Relaxed structures: Ni6SiSb

In Ni6SiSb, one Sb atom in 4 was replaced by Ge or Bi. All runs used one cell of 32 atoms, in which the atoms and the lattice relaxed.

Ni6SiSb (P4/mmm), relaxed in HSE06:
{"group": "P4/mmm", "cell": {"a": 3.591, "c": 7.083}, "sites": [["Ni", "1a", 0, 0, 0], ["Ni", "1b", 0, 0, 0.5], ["Ni", "4i", 0, 0.5, 0.232], ["Sb", "1d", 0.5, 0.5, 0.5], ["Si", "1c", 0.5, 0.5, 0]]}

Ge substituting for Sb in Ni6SiSb (P4/mmm), 1 in 4, relaxed in r2SCAN:
{"group": "I4/mmm", "cell": {"a": 7.136, "c": 14.192}, "sites": [["Ge", "2b", 0, 0, 0.5], ["Ni", "8f", 0.25, 0.25, 0.25], ["Ni", "8h", 0.2435, 0.2435, 0.5], ["Ni", "16n", 0, 0.2461, 0.3679], ["Ni", "16n", 0, 0.2506, 0.1336], ["Sb", "2a", 0, 0, 0], ["Sb", "4c", 0, 0.5, 0], ["Si", "4d", 0, 0.5, 0.25], ["Si", "4e", 0, 0, 0.2504]]}

Ge substituting for Sb in Ni6SiSb (P4/mmm), 1 in 4, relaxed in PBEsol:
{"group": "I4/mmm", "cell": {"a": 7.12, "c": 14.168}, "sites": [["Ge", "2b", 0, 0, 0.5], ["Ni", "8f", 0.25, 0.25, 0.25], ["Ni", "8h", 0.2437, 0.2437, 0.5], ["Ni", "16n", 0, 0.2461, 0.3683], ["Ni", "16n", 0, 0.2506, 0.1332], ["Sb", "2a", 0, 0, 0], ["Sb", "4c", 0, 0.5, 0], ["Si", "4d", 0, 0.5, 0.25], ["Si", "4e", 0, 0, 0.2504]]}

Ge substituting for Sb in Ni6SiSb (P4/mmm), 1 in 4, relaxed in HSE06:
{"group": "I4/mmm", "cell": {"a": 7.127, "c": 14.151}, "sites": [["Ge", "2b", 0, 0, 0.5], ["Ni", "8f", 0.25, 0.25, 0.25], ["Ni", "8h", 0.2441, 0.2441, 0.5], ["Ni", "16n", 0, 0.2463, 0.3681], ["Ni", "16n", 0, 0.2506, 0.1333], ["Sb", "2a", 0, 0, 0], ["Sb", "4c", 0, 0.5, 0], ["Si", "4d", 0, 0.5, 0.25], ["Si", "4e", 0, 0, 0.2507]]}

Bi substituting for Sb in Ni6SiSb (P4/mmm), 1 in 4, relaxed in r2SCAN:
{"group": "I4/mmm", "cell": {"a": 7.222, "c": 14.252}, "sites": [["Bi", "2b", 0, 0, 0.5], ["Ni", "8f", 0.25, 0.25, 0.25], ["Ni", "8h", 0.2459, 0.2459, 0], ["Ni", "16n", 0, 0.2491, 0.1348], ["Ni", "16n", 0, 0.2539, 0.3636], ["Sb", "2a", 0, 0, 0], ["Sb", "4c", 0, 0.5, 0], ["Si", "4d", 0, 0.5, 0.25], ["Si", "4e", 0, 0, 0.2503]]}

Bi substituting for Sb in Ni6SiSb (P4/mmm), 1 in 4, relaxed in PBEsol:
{"group": "I4/mmm", "cell": {"a": 7.202, "c": 14.228}, "sites": [["Bi", "2b", 0, 0, 0.5], ["Ni", "8f", 0.25, 0.25, 0.25], ["Ni", "8h", 0.246, 0.246, 0], ["Ni", "16n", 0, 0.2492, 0.1343], ["Ni", "16n", 0, 0.2537, 0.3641], ["Sb", "2a", 0, 0, 0], ["Sb", "4c", 0, 0.5, 0], ["Si", "4d", 0, 0.5, 0.25], ["Si", "4e", 0, 0, 0.2503]]}

Bi substituting for Sb in Ni6SiSb (P4/mmm), 1 in 4, relaxed in HSE06:
{"group": "I4/mmm", "cell": {"a": 7.215, "c": 14.185}, "sites": [["Bi", "2b", 0, 0, 0.5], ["Ni", "8f", 0.25, 0.25, 0.25], ["Ni", "8h", 0.2461, 0.2461, 0], ["Ni", "16n", 0, 0.2491, 0.1345], ["Ni", "16n", 0, 0.2538, 0.3639], ["Sb", "2a", 0, 0, 0], ["Sb", "4c", 0, 0.5, 0], ["Si", "4d", 0, 0.5, 0.25], ["Si", "4e", 0, 0, 0.2501]]}
